Relaxed structures: P6/mmm YSi2(10-10) on Pm-3m Ni3Ge(100)

4 cells of YSi2(10-10) on 5 of Ni3Ge(100), with [1-210] along [012]; the film is strained by −0.9% and −3.1% in the plane and +3.1% along its normal. The learned potential PET-MAD placed the film on the substrate, for up to three pairs of terminations. DFT then relaxed up to 6 Å on each side of the interface, with the rest of the substrate held and the rest of the film rigid, and the same atoms of each slab alone.

The interface (20 Ge, 60 Ni, 32 Si and 16 Y atoms), relaxed in r2SCAN+rVV10:
128
Lattice="3.5231 7.0462 0 -7.0462 3.5231 0 0 0 40.32" pbc="T T F"
Ge 0 0.001 6.812
Ni -1.762 1.761 6.803
Ge -3.523 3.524 6.812
Ge 0 3.524 6.812
Ni -5.285 5.284 6.803
Ni -1.762 5.284 6.803
Ni 1.761 5.284 6.803
Ge -3.523 7.047 6.812
Ge 0 7.047 6.812
Ni -1.762 8.807 6.803
Ni -3.524 1.762 8.52
Ni -0.001 1.763 8.52
Ni -5.285 3.525 8.521
Ni -1.762 3.525 8.521
Ni 1.761 3.525 8.521
Ni -3.524 5.286 8.52
Ni -0.001 5.286 8.52
Ni -1.762 7.048 8.521
Ni 1.761 7.048 8.521
Ni -3.524 8.809 8.52
Ge 0 0 10.299
Ni -1.764 1.762 10.278
Ge -3.523 3.523 10.299
Ge 0 3.523 10.299
Ni -5.287 5.285 10.278
Ni -1.764 5.285 10.278
Ni 1.76 5.285 10.278
Ge -3.523 7.046 10.299
Ge 0 7.046 10.299
Ni -1.764 8.808 10.278
Ni -3.523 1.762 12.034
Ni 0 1.762 12.034
Ni -5.285 3.523 12.034
Ni -1.762 3.523 12.034
Ni 1.762 3.523 12.034
Ni -3.523 5.285 12.034
Ni 0 5.285 12.034
Ni -1.762 7.046 12.034
Ni 1.762 7.046 12.034
Ni -3.523 8.808 12.034
Ge 0 0 13.796
Ni -1.762 1.762 13.796
Ge -3.523 3.523 13.796
Ge 0 3.523 13.796
Ni -5.285 5.285 13.796
Ni -1.762 5.285 13.796
Ni 1.762 5.285 13.796
Ge -3.523 7.046 13.796
Ge 0 7.046 13.796
Ni -1.762 8.808 13.796
Ni -3.523 1.762 15.509
Ni 1.761 3.523 15.547
Ni -0.012 1.761 15.581
Ni -5.29 3.534 15.559
Ni -1.757 3.529 15.556
Ni -3.522 5.284 15.554
Ni -0.002 5.285 15.554
Ni -1.766 7.041 15.556
Ni 1.767 7.036 15.559
Ni -3.511 8.809 15.581
Ge 0 0 17.337
Ni -1.847 1.756 17.29
Ge -3.505 3.526 17.306
Ge 0.043 3.515 17.313
Ni -5.266 5.302 17.32
Ni -1.761 5.284 17.308
Ni 1.743 5.267 17.32
Ge -0.018 7.044 17.306
Ge -3.566 7.055 17.313
Ni -1.676 8.815 17.29
Ni -0.122 1.725 19.011
Ni -1.656 3.512 19.031
Ni -1.866 7.058 19.029
Ni -3.401 8.844 19.011
Ni -5.226 3.485 19.08
Ni -3.512 5.29 19.127
Ni -0.011 5.28 19.128
Ni 1.703 7.086 19.079
Ni 1.761 3.523 19.199
Ni -3.523 1.762 19.266
Si -5.553 5.206 20.418
Si 2.03 5.365 20.417
Si -3.167 3.593 20.534
Si -0.356 6.977 20.534
Y -1.639 1.069 21.782
Y -0.141 4.233 21.819
Y -3.381 6.338 21.818
Y -1.883 9.502 21.783
Si -6.035 5.228 22.769
Si 2.512 5.343 22.768
Si -2.756 3.568 22.851
Si -0.766 7.003 22.851
Si 0 0 24.152
Si -3.522 1.762 24.207
Si 1.763 3.523 24.158
Si -1.761 5.285 24.183
Y -0.872 2.637 25.431
Y -4.409 4.423 25.446
Y 0.886 6.144 25.446
Y -2.651 7.93 25.431
Si -1.762 5.282 26.591
Si -5.285 7.044 26.591
Si 0 8.805 26.591
Si -3.524 10.567 26.591
Si 0.88 1.758 27.85
Si -2.644 3.52 27.85
Si 2.641 5.281 27.85
Si -0.882 7.043 27.85
Y -0.001 4.401 28.959
Y -3.525 6.162 28.959
Y 1.76 7.924 28.959
Y -1.763 9.685 28.959
Si -2.642 3.517 30.176
Si -6.165 5.278 30.176
Si -0.88 7.04 30.176
Si -4.403 8.801 30.176
Si 1.756 3.52 31.439
Si -1.767 5.282 31.439
Si 3.518 7.043 31.439
Si -0.005 8.805 31.439
Y -0.884 2.636 32.614
Y -4.407 4.398 32.614
Y 0.878 6.16 32.614
Y -2.645 7.921 32.614
Si 1.757 3.513 33.726
Si -1.767 5.275 33.726
Si 3.518 7.036 33.726
Si -0.005 8.798 33.726

The strained slab of P6/mmm YSi2(10-10) alone (32 Si and 16 Y atoms), relaxed in r2SCAN+rVV10:
48
Lattice="3.5231 7.0462 0 -7.0462 3.5231 0 0 0 26.88" pbc="T T F"
Si 0.881 1.763 6.875
Si -2.642 3.525 6.875
Si 2.642 5.286 6.875
Si -0.881 7.048 6.875
Y -1.762 0.883 7.999
Y -5.285 2.644 7.999
Y 0 4.406 7.999
Y -3.523 6.167 7.999
Si 0.88 1.764 9.152
Si -2.643 3.525 9.152
Si 2.641 5.287 9.152
Si -0.882 7.049 9.152
Si -3.521 1.762 10.445
Si -7.044 3.524 10.445
Si -1.759 5.285 10.445
Si -5.282 7.047 10.445
Y -0.879 2.643 11.66
Y -4.402 4.404 11.66
Y 0.883 6.166 11.66
Y -2.64 7.927 11.66
Si -3.521 1.761 12.81
Si -7.044 3.522 12.81
Si -1.76 5.284 12.81
Si -5.283 7.045 12.81
Si -2.641 3.522 14.068
Si -6.164 5.283 14.068
Si -0.88 7.045 14.068
Si -4.403 8.806 14.068
Y 0.001 4.402 15.177
Y -3.522 6.164 15.177
Y 1.762 7.926 15.177
Y -1.761 9.687 15.177
Si -2.639 3.519 16.394
Si -6.163 5.28 16.394
Si -0.878 7.042 16.394
Si -4.401 8.803 16.394
Si 1.758 3.522 17.657
Si -1.765 5.283 17.657
Si 3.52 7.045 17.657
Si -0.003 8.806 17.657
Y -0.881 2.638 18.833
Y -4.404 4.4 18.833
Y 0.88 6.161 18.833
Y -2.643 7.923 18.833
Si -1.764 5.276 19.944
Si -5.288 7.038 19.944
Si -0.003 8.799 19.944
Si -3.526 10.561 19.944
